Relaxed structures: F-43m ZnSe(100) on Fm-3m BaO(100)

2 cells of ZnSe(100) on 2 of BaO(100), with [001] along [001]; the film is strained by −2.3% and −2.3% in the plane and +2.6% along its normal. The learned potential PET-MAD placed the film on the substrate, for up to three pairs of terminations. DFT then relaxed up to 6 Å on each side of the interface, with the rest of the substrate held and the rest of the film rigid, and the same atoms of each slab alone.

The strained slab of F-43m ZnSe(100) alone (14 Se and 14 Zn atoms), relaxed in r2SCAN+rVV10:
28
Lattice="3.9007 3.9007 0 -3.9007 3.9007 0 0 0 32" pbc="T T F"
Zn 1.951 5.79 7.106
Se 0.278 1.885 7.249
Se -0.275 5.787 7.251
Zn 0.007 3.836 8.748
Zn 0.004 7.737 8.749
Se -1.945 3.818 10.211
Se 1.955 3.854 10.214
Zn -1.94 5.785 11.645
Zn 1.961 5.788 11.667
Se 0.009 1.886 13.1
Se 0.009 5.786 13.1
Zn 0.009 3.836 14.548
Zn 0.009 7.737 14.548
Se -1.941 3.836 15.996
Se 1.96 3.836 15.996
Zn -1.941 5.786 17.445
Zn 1.96 5.786 17.445
Se 0.009 1.886 18.893
Se 0.009 5.786 18.893
Zn 0.009 3.836 20.342
Zn 0.009 7.737 20.342
Se -1.929 3.834 21.787
Se 1.947 3.836 21.79
Zn -1.94 5.785 23.251
Zn 1.961 5.787 23.254
Se 0.012 1.614 24.751
Se 0.008 6.067 24.75
Zn -0.001 3.841 24.894

The interface (14 Ba, 14 O, 14 Se and 14 Zn atoms), relaxed in r2SCAN+rVV10:
56
Lattice="3.9007 3.9007 0 -3.9007 3.9007 0 0 0 53.76" pbc="T T F"
Ba -0.001 3.9 6.89
Ba 3.9 3.9 6.89
O -1.955 5.843 7.028
O 1.946 5.843 7.028
Ba -1.947 1.954 9.62
Ba 1.953 1.954 9.62
O -0.007 3.905 9.561
O 3.893 3.905 9.561
Ba 0 0 12.4
O -1.95 1.95 12.4
O 1.95 1.95 12.4
Ba 0 3.901 12.4
O 0 0 15.158
Ba -1.95 1.95 15.158
Ba 1.95 1.95 15.158
O 0 3.901 15.158
Ba 0 0 17.916
O -1.95 1.95 17.916
O 1.95 1.95 17.916
Ba 0 3.901 17.916
Ba -1.953 5.842 20.719
Ba 1.948 5.841 20.684
O -0.002 3.891 20.789
O -0.003 7.792 20.789
O 1.947 5.84 23.25
O -1.953 5.825 23.302
Ba -0.009 3.88 23.474
Ba 0.003 7.78 23.475
Se 1.936 5.702 25.936
Zn -1.977 3.107 27.885
Zn 1.923 4.336 27.855
Se -0.016 3.697 29.188
Se -0.037 7.597 29.187
Zn 0.005 1.743 30.652
Zn -0.058 5.644 30.653
Se -1.977 5.642 32.117
Se 1.924 5.643 32.086
Zn -1.976 3.692 33.548
Zn 1.925 3.692 33.548
Se -0.026 3.692 34.997
Se -0.025 7.592 34.997
Zn -0.025 1.741 36.445
Zn -0.026 5.642 36.445
Se -1.976 5.642 37.894
Se 1.925 5.642 37.894
Zn -1.976 3.692 39.342
Zn 1.925 3.692 39.342
Se -0.026 3.692 40.791
Se -0.025 7.592 40.791
Zn -0.023 1.722 42.236
Zn -0.024 5.661 42.233
Se -1.972 5.643 43.699
Se 1.924 5.646 43.697
Zn -1.505 3.694 45.069
Zn 1.455 3.698 45.065
Se -0.021 3.683 46.81

The strained slab of F-43m ZnSe(100) alone (14 Se and 14 Zn atoms), relaxed in r2SCAN+rVV10:
28
Lattice="3.9007 3.9007 0 -3.9007 3.9007 0 0 0 34.56" pbc="T T F"
Se 1.912 5.619 6.894
Zn -1.981 3.181 8.653
Zn 1.919 4.156 8.654
Se -0.031 3.668 10.029
Se -0.031 7.57 10.028
Zn -0.004 1.718 11.489
Zn -0.055 5.62 11.488
Se -1.979 5.619 12.947
Se 1.921 5.619 12.922
Zn -1.976 3.668 14.38
Zn 1.925 3.668 14.38
Se -0.026 3.668 15.828
Se -0.026 7.569 15.828
Zn -0.026 1.718 17.277
Zn -0.026 5.619 17.277
Se -1.976 5.619 18.725
Se 1.925 5.619 18.725
Zn -1.976 3.668 20.174
Zn 1.925 3.668 20.174
Se -0.026 3.668 21.622
Se -0.026 7.569 21.622
Zn -0.023 1.699 23.067
Zn -0.025 5.638 23.064
Se -1.972 5.62 24.531
Se 1.924 5.623 24.529
Zn -1.505 3.671 25.901
Zn 1.455 3.675 25.896
Se -0.021 3.66 27.641
